Relaxed structures from a DFT study of Mn substituting for Al at the metastable form of the coincidence interface of RuAl(110) with O-terminated α-quartz SiO2(0001)

They can include metastable forms and reference structures, such as a clean host or a free molecule. Learned potentials proposed many of the starting structures, and made any amorphous part.

A periodic cell (Al65MnO72Ru66Si30, net moment 1.8 μB), relaxed in r2SCAN with the first 38 atoms held:
234
Lattice="0 8.4365 0 -14.9137 0 0 -0.3775 -0.368 24.6038" pbc="T T T"
Si -12.149 1.539 21.187
Si -7.109 1.477 21.15
Si -4.589 5.694 21.161
Si -9.642 5.775 21.164
Si -2.191 1.655 21.312
Si -14.53 5.957 21.252
O -5.841 2.028 22.003
O -3.254 6.054 22.018
O -13.243 0.809 22.143
O -10.845 1.827 22.109
O -10.687 4.999 22.146
O -5.65 5.104 22.238
O -13.221 6.101 22.187
O -8.434 6.204 22.179
O -8.008 0.705 22.294
O -0.905 1.721 22.322
O -3.345 1.263 22.426
O -0.666 5.483 22.448
Al -5.066 1.272 23.49
Al -14.29 1.354 23.508
Al -2.251 5.518 23.451
Ru -9.938 3.483 23.61
Ru -6.444 3.463 23.625
Al -11.145 5.762 23.739
Ru -9.379 7.643 23.668
Ru -12.75 7.711 23.694
Ru -3.587 7.673 23.72
Al -10.987 1.09 23.755
Al -8.199 1.656 23.828
Ru -0.695 3.489 23.822
Al -8.128 5.328 23.751
Al -14.022 5.457 23.793
Ru -6.732 7.784 23.785
Al -2.129 1.328 23.922
Ru -3.637 3.45 23.909
Al -5.231 5.747 23.873
Ru -0.716 7.587 23.914
Ru -12.616 3.34 23.998
Ru -6.237 1.714 1.111
Ru -12.247 1.821 1.06
Ru -3.237 5.906 1.116
Ru -9.243 5.957 1.143
Ru -9.257 1.726 1.189
Ru -0.246 1.702 1.209
Ru -3.337 1.761 1.19
Al -7.76 3.843 1.171
Ru -12.217 5.906 1.172
Ru -6.297 5.966 1.185
Ru -0.341 6.007 1.153
Al -10.741 8.05 1.16
Al -4.75 8.053 1.206
Al -1.736 3.817 1.306
Al -13.833 3.889 1.345
Al -10.621 3.867 1.324
Al -4.847 3.867 1.26
Al -13.654 8.06 1.264
Al -7.779 8.066 1.263
Al -1.854 8.104 1.286
Al -13.687 1.73 3.331
Al -10.764 1.743 3.309
Al -7.73 1.713 3.297
Al -4.805 1.744 3.318
Al -1.794 1.727 3.31
Ru -12.228 3.848 3.342
Ru -3.286 3.835 3.324
Ru -6.296 3.854 3.315
Al -10.72 5.943 3.305
Al -4.744 5.945 3.269
Al -13.733 5.957 3.317
Al -7.791 5.973 3.298
Al -1.793 5.956 3.315
Ru -12.213 8.054 3.308
Ru -9.271 8.072 3.308
Ru -6.25 8.054 3.315
Ru -3.294 8.066 3.321
Ru -0.29 8.063 3.335
Ru -9.213 3.827 3.352
Ru -0.307 3.836 3.391
Ru -9.254 1.747 5.434
Ru -6.257 1.745 5.448
Ru -3.29 1.731 5.426
Ru -0.289 1.737 5.432
Al -4.76 3.844 5.402
Ru -12.226 5.94 5.432
Ru -9.253 5.93 5.436
Ru -6.259 5.947 5.377
Ru -0.309 5.939 5.44
Ru -3.266 5.956 5.412
Al -13.719 8.049 5.444
Al -10.751 8.056 5.417
Al -7.768 8.064 5.398
Al -4.749 8.064 5.413
Al -1.787 8.064 5.432
Ru -12.235 1.725 5.459
Al -13.686 3.839 5.48
Al -10.765 3.832 5.451
Al -7.745 3.838 5.466
Al -1.82 3.837 5.461
Al -4.759 5.964 7.428
Al -10.762 1.727 7.549
Al -7.743 1.723 7.523
Al -1.803 1.741 7.484
Al -13.746 5.945 7.51
Al -10.741 5.935 7.527
Al -7.703 5.963 7.466
Ru -9.283 8.045 7.506
Ru -6.212 8.078 7.475
Ru -3.256 8.064 7.545
Al -13.741 1.716 7.573
Al -4.74 1.734 7.598
Ru -9.232 3.832 7.603
Ru -6.235 3.831 7.573
Ru -3.317 3.842 7.55
Ru -0.283 3.833 7.55
Al -1.799 5.947 7.587
Ru -12.238 8.035 7.558
Ru -0.33 8.047 7.564
Ru -12.243 3.837 7.681
Al -7.742 8.048 9.346
Al -1.793 3.959 9.495
Ru -7.709 3.942 9.632
Ru -6.12 5.999 9.641
Al -10.838 8.038 9.646
Al -13.743 8.056 9.552
Al -4.705 8.156 9.603
Ru -9.272 1.677 9.672
Al -4.799 3.774 9.717
Ru -12.278 5.89 9.725
Ru -3.43 5.946 9.688
Ru -9.176 5.972 9.697
Al -1.824 7.953 9.678
Ru -12.257 1.684 9.781
Ru -6.284 1.714 9.784
Ru -0.427 1.712 9.763
Ru -3.13 1.765 9.799
Mn -13.82 3.768 9.759
Al -10.582 3.799 9.751
Ru -0.218 5.942 9.81
Ru -6.83 8.244 11.531
Ru -10.719 5.893 11.58
Ru -9.142 8.007 11.573
Al -7.85 2.44 11.677
Ru -12.136 3.639 11.665
Al -1.876 5.728 11.697
Al -13.882 1.284 11.847
Al -4.633 1.62 11.804
Ru -10.743 1.733 11.812
Al -1.304 2.71 11.831
Al -7.113 5.663 11.89
Al -13.509 6.347 12.067
O -2.175 4.096 12.685
O -4.96 0.154 12.78
O -7.373 4.143 12.765
O -14.389 8.133 12.763
O -13.505 4.719 12.945
O -10.285 0.234 13.108
O -8.977 2.399 13.108
O -14.821 2.46 13.089
O -4.456 2.813 13.052
O -12.046 6.75 13.111
O -1.729 6.765 13.074
O -6.673 6.724 13.274
Si -3.384 3.71 13.791
Si -0.739 7.769 13.801
Si -13.99 3.584 13.993
Si -8.352 3.607 13.972
Si -5.818 7.912 13.983
Si -11.233 7.763 14.059
O -1.602 0.588 14.375
O -4.091 5.004 14.427
O -9.432 4.676 14.511
O -6.826 0.56 14.643
O -12.264 0.294 14.832
O -12.813 2.848 14.853
O -2.621 2.921 14.977
O -14.917 4.396 15.034
O -14.939 7.068 15.078
O -10.253 7.055 15.138
O -7.453 3.085 15.206
O -4.885 7.357 15.174
Si -2.026 1.568 15.6
Si -9.588 5.724 15.748
Si -4.414 5.916 15.719
Si -12.234 1.615 15.751
Si -7.019 1.648 15.813
Si -14.582 5.733 15.89
O -10.724 1.875 16.282
O -13.019 5.802 16.292
O -0.703 1.931 16.446
O -8.126 5.971 16.384
O -3.118 0.952 16.623
O -5.626 1.848 16.595
O -3.052 6.119 16.555
O -5.576 5.285 16.664
O -8.199 1.15 16.791
O -10.567 5.152 16.906
O -13.162 1.32 17.039
O -0.532 5.626 17.238
Si -9.654 1.424 17.428
Si -6.989 5.492 17.44
Si -4.444 1.242 17.505
Si -12.025 5.48 17.527
Si -14.646 1.478 17.643
Si -2.059 5.663 17.73
O -10.079 0.038 18.145
O -4.895 -0.15 18.177
O -7.417 4.112 18.178
O -2.459 4.194 18.243
O -15.182 0.089 18.27
O -12.561 4.183 18.323
O -9.563 2.615 18.515
O -11.983 6.733 18.547
O -6.869 6.641 18.571
O -4.169 2.295 18.705
O -14.613 2.592 18.813
O -2.11 6.723 18.949
Si -8.497 3.568 19.268
Si -5.919 7.722 19.292
Si -11.035 7.826 19.276
Si -3.407 3.542 19.365
Si -13.568 3.64 19.462
Si -1.127 7.884 19.475
O -6.79 0.484 19.919
O -11.911 0.582 19.909
O -4.421 4.646 19.937
O -9.245 4.829 19.923
O -14.425 4.847 20.102
O -2.067 0.552 20.166
O -7.818 2.754 20.473
O -10.22 7.124 20.476
O -5.104 7.071 20.508
O -12.734 2.944 20.646
O -2.498 3.067 20.623
O -15.024 7.332 20.597

A periodic cell (Al65MnO72Ru66Si30, net moment 3.1 μB), relaxed in r2SCAN with the first 38 atoms held:
234
Lattice="0 8.4365 0 -14.9137 0 0 -0.3775 -0.368 24.6038" pbc="T T T"
Si -12.149 1.539 21.187
Si -7.109 1.477 21.15
Si -4.589 5.694 21.161
Si -9.642 5.775 21.164
Si -2.191 1.655 21.312
Si -14.53 5.957 21.252
O -5.841 2.028 22.003
O -3.254 6.054 22.018
O -13.243 0.809 22.143
O -10.845 1.827 22.109
O -10.687 4.999 22.146
O -5.65 5.104 22.238
O -13.221 6.101 22.187
O -8.434 6.204 22.179
O -8.008 0.705 22.294
O -0.905 1.721 22.322
O -3.345 1.263 22.426
O -0.666 5.483 22.448
Al -5.066 1.272 23.49
Al -14.29 1.354 23.508
Al -2.251 5.518 23.451
Ru -9.938 3.483 23.61
Ru -6.444 3.463 23.625
Al -11.145 5.762 23.739
Ru -9.379 7.643 23.668
Ru -12.75 7.711 23.694
Ru -3.587 7.673 23.72
Al -10.987 1.09 23.755
Al -8.199 1.656 23.828
Ru -0.695 3.489 23.822
Al -8.128 5.328 23.751
Al -14.022 5.457 23.793
Ru -6.732 7.784 23.785
Al -2.129 1.328 23.922
Ru -3.637 3.45 23.909
Al -5.231 5.747 23.873
Ru -0.716 7.587 23.914
Ru -12.616 3.34 23.998
Ru -6.235 1.716 1.112
Ru -12.247 1.821 1.059
Ru -3.237 5.909 1.117
Ru -9.241 5.958 1.142
Ru -9.255 1.727 1.188
Ru -0.246 1.701 1.209
Ru -3.335 1.761 1.193
Al -7.757 3.843 1.171
Ru -12.214 5.906 1.17
Ru -6.296 5.966 1.185
Ru -0.339 6.009 1.152
Al -10.738 8.051 1.159
Al -4.749 8.054 1.208
Al -1.737 3.818 1.306
Al -13.833 3.888 1.344
Al -10.618 3.868 1.322
Al -4.843 3.868 1.262
Al -13.653 8.061 1.264
Al -7.776 8.067 1.264
Al -1.853 8.105 1.288
Al -13.689 1.732 3.337
Al -10.759 1.744 3.306
Al -7.726 1.714 3.297
Al -4.8 1.745 3.325
Al -1.791 1.727 3.315
Ru -12.224 3.848 3.337
Ru -3.28 3.835 3.33
Ru -6.293 3.855 3.316
Al -10.715 5.943 3.301
Al -4.741 5.945 3.269
Al -13.729 5.957 3.311
Al -7.789 5.975 3.298
Al -1.793 5.958 3.307
Ru -12.209 8.056 3.304
Ru -9.268 8.074 3.31
Ru -6.248 8.056 3.318
Ru -3.293 8.067 3.325
Ru -0.288 8.063 3.334
Ru -9.209 3.827 3.351
Ru -0.307 3.838 3.392
Ru -9.247 1.746 5.435
Ru -3.283 1.728 5.442
Ru -0.294 1.727 5.443
Al -10.758 3.834 5.446
Al -4.759 3.844 5.4
Ru -12.22 5.946 5.42
Ru -9.25 5.934 5.436
Ru -6.257 5.95 5.376
Ru -3.257 5.961 5.413
Ru -0.311 5.95 5.428
Al -13.713 8.052 5.44
Al -10.748 8.056 5.421
Al -7.762 8.065 5.406
Al -4.748 8.067 5.417
Al -1.787 8.067 5.439
Ru -12.224 1.721 5.45
Ru -6.255 1.746 5.453
Al -13.684 3.837 5.467
Al -7.743 3.841 5.466
Al -1.808 3.833 5.47
Al -4.764 5.964 7.414
Al -13.725 1.72 7.548
Al -7.738 1.722 7.528
Al -1.801 1.744 7.532
Ru -3.322 3.848 7.546
Ru -0.275 3.838 7.538
Al -13.73 5.941 7.479
Al -10.745 5.937 7.534
Al -7.698 5.967 7.468
Ru -9.283 8.046 7.511
Ru -6.198 8.079 7.489
Al -10.76 1.726 7.552
Al -4.741 1.736 7.602
Ru -12.206 3.837 7.627
Ru -9.22 3.837 7.605
Ru -6.235 3.836 7.574
Al -1.786 5.942 7.593
Ru -12.243 8.036 7.564
Ru -0.337 8.044 7.578
Ru -3.238 8.059 7.581
Al -7.748 8.043 9.35
Al -1.788 3.936 9.48
Ru -7.704 3.931 9.638
Ru -6.111 6.007 9.648
Al -13.759 8.067 9.563
Al -4.677 8.155 9.644
Ru -9.274 1.681 9.675
Ru -0.359 1.746 9.741
Al -13.748 3.749 9.674
Al -10.599 3.804 9.736
Al -4.825 3.776 9.732
Ru -12.321 5.893 9.749
Ru -3.44 5.927 9.656
Ru -9.177 5.961 9.695
Al -10.851 8.021 9.654
Ru -12.255 1.687 9.795
Ru -6.287 1.703 9.793
Ru -3.185 1.808 9.819
Ru -0.191 5.908 9.782
Mn -1.805 7.998 9.784
Ru -6.849 -0.165 11.536
Ru -10.68 5.871 11.592
Ru -9.155 8.006 11.577
Al -7.857 2.439 11.692
Ru -12.115 3.677 11.692
Al -1.911 5.691 11.674
Al -13.935 1.286 11.849
Al -4.615 1.615 11.841
Ru -10.762 1.752 11.796
Al -1.442 2.598 11.792
Al -7.197 5.694 11.879
Al -13.472 6.37 12.11
O -2.211 4.068 12.661
O -4.967 0.141 12.792
O -7.4 4.16 12.754
O -14.379 8.102 12.771
O -13.561 4.723 12.934
O -1.716 6.737 13.042
O -10.308 0.249 13.094
O -14.864 2.439 13.071
O -8.983 2.4 13.122
O -4.509 2.813 13.094
O -12.016 6.716 13.153
O -6.705 6.738 13.266
Si -3.402 3.702 13.792
Si -0.744 7.738 13.798
Si -14.036 3.568 13.97
Si -8.359 3.617 13.975
Si -5.838 7.907 13.988
Si -11.215 7.765 14.071
O -1.614 0.555 14.37
O -4.079 5.007 14.439
O -9.437 4.684 14.518
O -6.836 0.566 14.648
O -12.26 0.284 14.839
O -12.839 2.833 14.815
O -2.622 2.901 14.96
O -14.939 4.372 15.04
O -14.952 7.039 15.077
O -10.215 7.082 15.147
O -7.447 3.099 15.201
O -4.913 7.345 15.182
Si -2.036 1.548 15.589
Si -12.247 1.621 15.736
Si -4.415 5.915 15.729
Si -7.026 1.659 15.812
Si -9.577 5.736 15.755
Si -14.589 5.707 15.891
O -10.741 1.895 16.274
O -13.025 5.781 16.286
O -0.717 1.911 16.439
O -8.112 5.966 16.388
O -3.134 0.942 16.612
O -5.638 1.851 16.604
O -3.05 6.132 16.558
O -5.564 5.272 16.683
O -8.216 1.167 16.782
O -10.564 5.172 16.909
O -13.172 1.331 17.027
O -0.532 5.614 17.244
Si -9.671 1.435 17.42
Si -6.982 5.483 17.449
Si -4.452 1.239 17.503
Si -12.027 5.482 17.526
Si -14.653 1.479 17.637
Si -2.061 5.664 17.733
O -10.093 0.046 18.134
O -4.9 -0.153 18.176
O -7.418 4.103 18.181
O -2.469 4.196 18.24
O -15.178 0.091 18.274
O -12.554 4.185 18.328
O -9.576 2.62 18.514
O -11.994 6.74 18.541
O -6.869 6.632 18.581
O -4.167 2.29 18.703
O -14.618 2.601 18.8
O -2.107 6.722 18.953
Si -8.502 3.564 19.269
Si -5.92 7.72 19.294
Si -11.039 7.827 19.27
Si -3.411 3.539 19.364
Si -13.569 3.64 19.459
Si -1.124 7.884 19.477
O -6.79 0.482 19.92
O -11.912 0.582 19.91
O -4.425 4.643 19.939
O -9.244 4.828 19.925
O -14.425 4.848 20.101
O -2.067 0.552 20.167
O -7.825 2.749 20.474
O -10.221 7.12 20.466
O -5.1 7.072 20.509
O -12.741 2.941 20.644
O -2.499 3.066 20.621
O -15.022 7.334 20.6

A periodic cell (Al65MnO72Ru66Si30, net moment 0.5 μB), relaxed in r2SCAN with the first 38 atoms held:
234
Lattice="0 8.4365 0 -14.9137 0 0 -0.3775 -0.368 24.6038" pbc="T T T"
Si -12.149 1.539 21.187
Si -7.109 1.477 21.15
Si -4.589 5.694 21.161
Si -9.642 5.775 21.164
Si -2.191 1.655 21.312
Si -14.53 5.957 21.252
O -5.841 2.028 22.003
O -3.254 6.054 22.018
O -13.243 0.809 22.143
O -10.845 1.827 22.109
O -10.687 4.999 22.146
O -5.65 5.104 22.238
O -13.221 6.101 22.187
O -8.434 6.204 22.179
O -8.008 0.705 22.294
O -0.905 1.721 22.322
O -3.345 1.263 22.426
O -0.666 5.483 22.448
Al -5.066 1.272 23.49
Al -14.29 1.354 23.508
Al -2.251 5.518 23.451
Ru -9.938 3.483 23.61
Ru -6.444 3.463 23.625
Al -11.145 5.762 23.739
Ru -9.379 7.643 23.668
Ru -12.75 7.711 23.694
Ru -3.587 7.673 23.72
Al -10.987 1.09 23.755
Al -8.199 1.656 23.828
Ru -0.695 3.489 23.822
Al -8.128 5.328 23.751
Al -14.022 5.457 23.793
Ru -6.732 7.784 23.785
Al -2.129 1.328 23.922
Ru -3.637 3.45 23.909
Al -5.231 5.747 23.873
Ru -0.716 7.587 23.914
Ru -12.616 3.34 23.998
Ru -6.238 1.716 1.111
Ru -12.246 1.82 1.059
Ru -3.238 5.909 1.116
Ru -9.243 5.959 1.143
Ru -9.258 1.727 1.19
Ru -0.247 1.702 1.208
Ru -3.337 1.761 1.191
Al -7.761 3.843 1.172
Ru -12.216 5.907 1.172
Ru -6.298 5.966 1.185
Ru -0.341 6.008 1.152
Al -10.739 8.05 1.159
Al -4.754 8.054 1.205
Al -1.739 3.818 1.305
Al -13.834 3.888 1.342
Al -10.621 3.868 1.322
Al -4.844 3.868 1.258
Al -13.654 8.061 1.264
Al -7.779 8.067 1.265
Al -1.854 8.105 1.284
Al -13.688 1.731 3.332
Al -10.764 1.744 3.312
Al -7.731 1.716 3.298
Al -4.808 1.745 3.318
Al -1.793 1.726 3.309
Ru -12.229 3.849 3.337
Ru -3.284 3.835 3.328
Ru -6.292 3.856 3.311
Al -10.718 5.945 3.306
Al -4.743 5.946 3.268
Al -13.733 5.957 3.312
Al -7.795 5.974 3.303
Al -1.798 5.958 3.311
Ru -12.212 8.056 3.305
Ru -9.271 8.075 3.312
Ru -6.253 8.055 3.318
Ru -3.297 8.068 3.318
Ru -0.291 8.062 3.33
Ru -9.216 3.827 3.351
Ru -0.311 3.838 3.389
Ru -6.261 1.745 5.449
Ru -3.291 1.737 5.424
Ru -0.294 1.731 5.428
Ru -9.255 1.756 5.447
Al -10.772 3.835 5.444
Al -7.733 3.844 5.448
Al -4.766 3.844 5.404
Ru -12.227 5.946 5.425
Ru -9.257 5.927 5.449
Ru -0.316 5.945 5.426
Ru -6.256 5.954 5.374
Ru -3.269 5.954 5.415
Al -13.72 8.051 5.439
Al -10.752 8.058 5.424
Al -7.777 8.066 5.402
Al -4.746 8.068 5.413
Al -1.796 8.065 5.428
Ru -12.235 1.724 5.458
Al -13.696 3.838 5.468
Al -1.81 3.837 5.473
Al -4.763 5.964 7.433
Al -7.744 1.727 7.527
Al -1.805 1.745 7.485
Al -13.751 5.941 7.475
Al -10.755 5.943 7.543
Al -7.693 5.974 7.455
Ru -0.333 8.049 7.548
Ru -9.289 8.055 7.524
Ru -6.212 8.085 7.472
Ru -3.257 8.065 7.549
Al -13.743 1.72 7.563
Al -10.78 1.727 7.557
Al -4.743 1.74 7.599
Ru -12.207 3.839 7.644
Ru -9.239 3.839 7.612
Ru -6.251 3.836 7.576
Ru -3.326 3.844 7.55
Ru -0.284 3.833 7.552
Al -1.796 5.945 7.591
Ru -12.248 8.035 7.568
Al -7.725 8.084 9.352
Al -1.805 3.963 9.496
Al -13.776 8.088 9.547
Ru -7.75 3.938 9.633
Ru -6.137 6.002 9.635
Al -4.716 8.16 9.609
Ru -9.308 1.696 9.677
Al -13.79 3.731 9.684
Al -4.804 3.789 9.718
Ru -12.351 5.875 9.72
Ru -9.142 6.007 9.662
Ru -3.428 5.954 9.688
Al -1.802 7.947 9.671
Al -10.881 8.024 9.675
Ru -12.258 1.708 9.8
Ru -6.289 1.732 9.785
Ru -0.444 1.719 9.78
Ru -3.141 1.765 9.8
Mn -10.593 3.886 9.762
Ru -0.185 5.927 9.819
Ru -10.695 5.886 11.529
Ru -6.811 8.231 11.543
Ru -9.136 7.996 11.551
Al -7.847 2.437 11.677
Ru -12.107 3.662 11.687
Al -1.883 5.723 11.691
Al -13.889 1.265 11.845
Al -4.652 1.628 11.804
Ru -10.751 1.743 11.813
Al -1.311 2.694 11.846
Al -7.173 5.672 11.878
Al -13.479 6.36 12.1
O -2.169 4.09 12.69
O -4.962 0.162 12.79
O -7.382 4.148 12.762
O -14.372 8.111 12.775
O -13.503 4.722 12.963
O -10.274 0.234 13.096
O -8.962 2.382 13.112
O -14.802 2.454 13.088
O -4.457 2.817 13.053
O -12.006 6.733 13.109
O -1.723 6.756 13.07
O -6.667 6.721 13.259
Si -3.381 3.705 13.794
Si -0.734 7.754 13.806
Si -13.983 3.578 14.004
Si -8.347 3.599 13.973
Si -5.819 7.905 13.985
Si -11.203 7.756 14.054
O -1.592 0.579 14.374
O -4.081 4.999 14.436
O -9.432 4.656 14.524
O -6.832 0.546 14.649
O -12.243 0.279 14.83
O -12.804 2.836 14.854
O -2.618 2.907 14.974
O -14.914 4.379 15.049
O -14.939 7.051 15.084
O -10.222 7.054 15.134
O -7.438 3.08 15.201
O -4.886 7.348 15.174
Si -2.019 1.558 15.6
Si -12.223 1.601 15.749
Si -4.405 5.913 15.725
Si -7.012 1.643 15.813
Si -9.574 5.717 15.75
Si -14.577 5.72 15.899
O -10.716 1.869 16.282
O -13.013 5.792 16.292
O -0.695 1.922 16.443
O -8.109 5.96 16.38
O -3.109 0.943 16.627
O -5.615 1.841 16.588
O -3.039 6.123 16.554
O -5.56 5.28 16.678
O -8.19 1.154 16.798
O -10.557 5.161 16.912
O -13.155 1.305 17.035
O -0.524 5.621 17.249
Si -9.647 1.424 17.431
Si -6.978 5.487 17.444
Si -4.437 1.237 17.505
Si -12.017 5.481 17.529
Si -14.637 1.473 17.641
Si -2.054 5.663 17.734
O -4.891 -0.152 18.178
O -10.07 0.039 18.151
O -7.408 4.109 18.184
O -2.46 4.195 18.242
O -15.177 0.089 18.273
O -12.549 4.186 18.331
O -9.562 2.619 18.514
O -11.982 6.74 18.543
O -6.867 6.641 18.571
O -4.166 2.294 18.702
O -14.603 2.594 18.803
O -2.107 6.723 18.951
Si -8.494 3.569 19.27
Si -5.918 7.723 19.293
Si -11.033 7.829 19.276
Si -3.407 3.541 19.364
Si -13.563 3.642 19.463
Si -1.124 7.885 19.477
O -6.789 0.486 19.918
O -11.91 0.585 19.907
O -4.422 4.646 19.937
O -9.243 4.832 19.922
O -14.424 4.847 20.101
O -2.066 0.553 20.166
O -7.821 2.754 20.477
O -10.224 7.123 20.478
O -5.103 7.071 20.509
O -12.736 2.945 20.649
O -2.498 3.066 20.622
O -15.022 7.333 20.599

A periodic cell (Al65MnO72Ru66Si30, net moment 2.2 μB), relaxed in r2SCAN with the first 38 atoms held:
234
Lattice="0 8.4365 0 -14.9137 0 0 -0.3775 -0.368 24.6038" pbc="T T T"
Si -12.149 1.539 21.187
Si -7.109 1.477 21.15
Si -4.589 5.694 21.161
Si -9.642 5.775 21.164
Si -2.191 1.655 21.312
Si -14.53 5.957 21.252
O -5.841 2.028 22.003
O -3.254 6.054 22.018
O -13.243 0.809 22.143
O -10.845 1.827 22.109
O -10.687 4.999 22.146
O -5.65 5.104 22.238
O -13.221 6.101 22.187
O -8.434 6.204 22.179
O -8.008 0.705 22.294
O -0.905 1.721 22.322
O -3.345 1.263 22.426
O -0.666 5.483 22.448
Al -5.066 1.272 23.49
Al -14.29 1.354 23.508
Al -2.251 5.518 23.451
Ru -9.938 3.483 23.61
Ru -6.444 3.463 23.625
Al -11.145 5.762 23.739
Ru -9.379 7.643 23.668
Ru -12.75 7.711 23.694
Ru -3.587 7.673 23.72
Al -10.987 1.09 23.755
Al -8.199 1.656 23.828
Ru -0.695 3.489 23.822
Al -8.128 5.328 23.751
Al -14.022 5.457 23.793
Ru -6.732 7.784 23.785
Al -2.129 1.328 23.922
Ru -3.637 3.45 23.909
Al -5.231 5.747 23.873
Ru -0.716 7.587 23.914
Ru -12.616 3.34 23.998
Ru -6.238 1.717 1.111
Ru -12.247 1.82 1.059
Ru -3.239 5.91 1.117
Ru -9.243 5.959 1.143
Ru -9.258 1.727 1.19
Ru -0.247 1.703 1.208
Ru -3.337 1.761 1.192
Al -7.761 3.844 1.171
Ru -12.216 5.907 1.171
Ru -6.298 5.967 1.185
Ru -0.341 6.008 1.152
Al -10.74 8.051 1.159
Al -4.754 8.055 1.205
Al -1.741 3.819 1.304
Al -13.834 3.889 1.342
Al -10.622 3.869 1.322
Al -4.844 3.868 1.258
Al -13.654 8.061 1.264
Al -7.779 8.068 1.265
Al -1.854 8.106 1.284
Al -13.689 1.732 3.332
Al -10.764 1.744 3.312
Al -7.732 1.717 3.298
Al -4.809 1.746 3.318
Al -1.794 1.727 3.309
Ru -12.23 3.849 3.337
Ru -3.285 3.836 3.328
Ru -6.293 3.857 3.311
Al -10.718 5.945 3.306
Al -4.743 5.947 3.268
Al -13.733 5.958 3.312
Al -7.795 5.974 3.302
Al -1.799 5.959 3.311
Ru -12.213 8.056 3.306
Ru -9.272 8.076 3.312
Ru -6.253 8.056 3.318
Ru -3.298 8.069 3.318
Ru -0.291 8.063 3.33
Ru -9.216 3.828 3.351
Ru -0.312 3.838 3.389
Ru -6.261 1.746 5.449
Ru -3.292 1.737 5.424
Ru -0.295 1.732 5.429
Ru -9.256 1.758 5.446
Al -10.774 3.836 5.444
Al -7.733 3.845 5.448
Al -4.767 3.845 5.404
Ru -12.227 5.947 5.425
Ru -9.258 5.928 5.449
Ru -0.317 5.946 5.426
Ru -6.256 5.955 5.374
Ru -3.27 5.955 5.414
Al -13.721 8.052 5.44
Al -10.752 8.059 5.424
Al -7.778 8.067 5.402
Al -4.747 8.069 5.413
Al -1.796 8.066 5.428
Ru -12.236 1.725 5.459
Al -13.696 3.839 5.468
Al -1.811 3.838 5.473
Al -4.764 5.965 7.433
Al -7.745 1.728 7.527
Al -1.806 1.746 7.485
Al -13.752 5.942 7.474
Al -10.756 5.944 7.543
Al -7.693 5.976 7.455
Ru -0.335 8.05 7.549
Ru -9.29 8.056 7.524
Ru -6.213 8.086 7.472
Ru -3.258 8.066 7.549
Al -13.744 1.721 7.563
Al -10.781 1.729 7.557
Al -4.744 1.741 7.599
Ru -12.209 3.841 7.645
Ru -9.24 3.841 7.612
Ru -6.252 3.837 7.576
Ru -3.327 3.845 7.55
Ru -0.285 3.834 7.552
Al -1.797 5.946 7.591
Ru -12.249 8.036 7.568
Al -7.726 8.086 9.352
Al -1.806 3.965 9.496
Al -13.777 8.091 9.547
Ru -7.751 3.939 9.633
Ru -6.138 6.003 9.636
Al -4.717 8.162 9.609
Ru -9.309 1.697 9.677
Al -13.792 3.731 9.684
Al -4.805 3.789 9.718
Ru -12.355 5.877 9.72
Ru -9.142 6.009 9.662
Ru -3.429 5.956 9.688
Al -1.803 7.948 9.672
Al -10.882 8.026 9.675
Ru -12.259 1.709 9.801
Ru -6.29 1.733 9.786
Ru -0.446 1.72 9.78
Ru -3.142 1.766 9.799
Mn -10.595 3.888 9.761
Ru -0.186 5.928 9.819
Ru -10.697 5.889 11.527
Ru -6.811 8.23 11.543
Ru -9.136 7.997 11.551
Al -7.847 2.438 11.677
Ru -12.107 3.664 11.687
Al -1.884 5.725 11.691
Al -13.889 1.266 11.845
Al -4.654 1.63 11.803
Ru -10.751 1.745 11.814
Al -1.31 2.696 11.847
Al -7.165 5.67 11.88
Al -13.479 6.361 12.102
O -2.169 4.092 12.691
O -4.962 0.164 12.79
O -7.38 4.148 12.764
O -14.372 8.111 12.775
O -13.503 4.723 12.964
O -10.274 0.236 13.097
O -8.963 2.383 13.112
O -14.801 2.455 13.088
O -4.456 2.818 13.052
O -12.005 6.734 13.109
O -1.724 6.758 13.07
O -6.665 6.721 13.26
Si -3.381 3.707 13.794
Si -0.734 7.755 13.806
Si -13.982 3.579 14.005
Si -8.347 3.599 13.974
Si -5.819 7.906 13.985
Si -11.203 7.758 14.054
O -1.591 0.581 14.374
O -4.081 5 14.436
O -9.431 4.657 14.524
O -6.833 0.546 14.649
O -12.244 0.28 14.829
O -12.803 2.837 14.855
O -2.618 2.909 14.975
O -14.914 4.38 15.05
O -14.941 7.052 15.084
O -10.222 7.055 15.134
O -7.44 3.079 15.202
O -4.885 7.35 15.175
Si -2.019 1.559 15.601
Si -12.224 1.602 15.749
Si -4.406 5.914 15.725
Si -7.013 1.642 15.814
Si -9.575 5.718 15.75
Si -14.578 5.721 15.9
O -10.717 1.869 16.283
O -13.014 5.795 16.293
O -0.696 1.924 16.444
O -8.111 5.961 16.382
O -3.11 0.944 16.625
O -5.616 1.841 16.589
O -3.041 6.124 16.556
O -5.562 5.28 16.676
O -8.191 1.152 16.799
O -10.558 5.16 16.912
O -13.156 1.306 17.034
O -0.525 5.621 17.249
Si -9.648 1.423 17.432
Si -6.979 5.487 17.444
Si -4.438 1.237 17.505
Si -12.018 5.481 17.53
Si -14.638 1.473 17.641
Si -2.055 5.663 17.735
O -10.073 0.038 18.149
O -4.891 -0.152 18.178
O -7.41 4.108 18.183
O -2.46 4.194 18.243
O -15.178 0.088 18.272
O -12.552 4.184 18.328
O -9.562 2.617 18.516
O -11.983 6.737 18.546
O -6.866 6.64 18.573
O -4.166 2.294 18.703
O -14.604 2.592 18.806
O -2.108 6.722 18.953
Si -8.495 3.568 19.27
Si -5.918 7.723 19.293
Si -11.034 7.828 19.277
Si -3.408 3.541 19.364
Si -13.564 3.641 19.462
Si -1.124 7.884 19.477
O -6.789 0.485 19.918
O -11.91 0.585 19.908
O -4.422 4.646 19.937
O -9.244 4.831 19.922
O -14.424 4.847 20.101
O -2.066 0.553 20.166
O -7.819 2.754 20.476
O -10.222 7.124 20.478
O -5.103 7.072 20.509
O -12.735 2.945 20.648
O -2.498 3.067 20.623
O -15.022 7.334 20.599
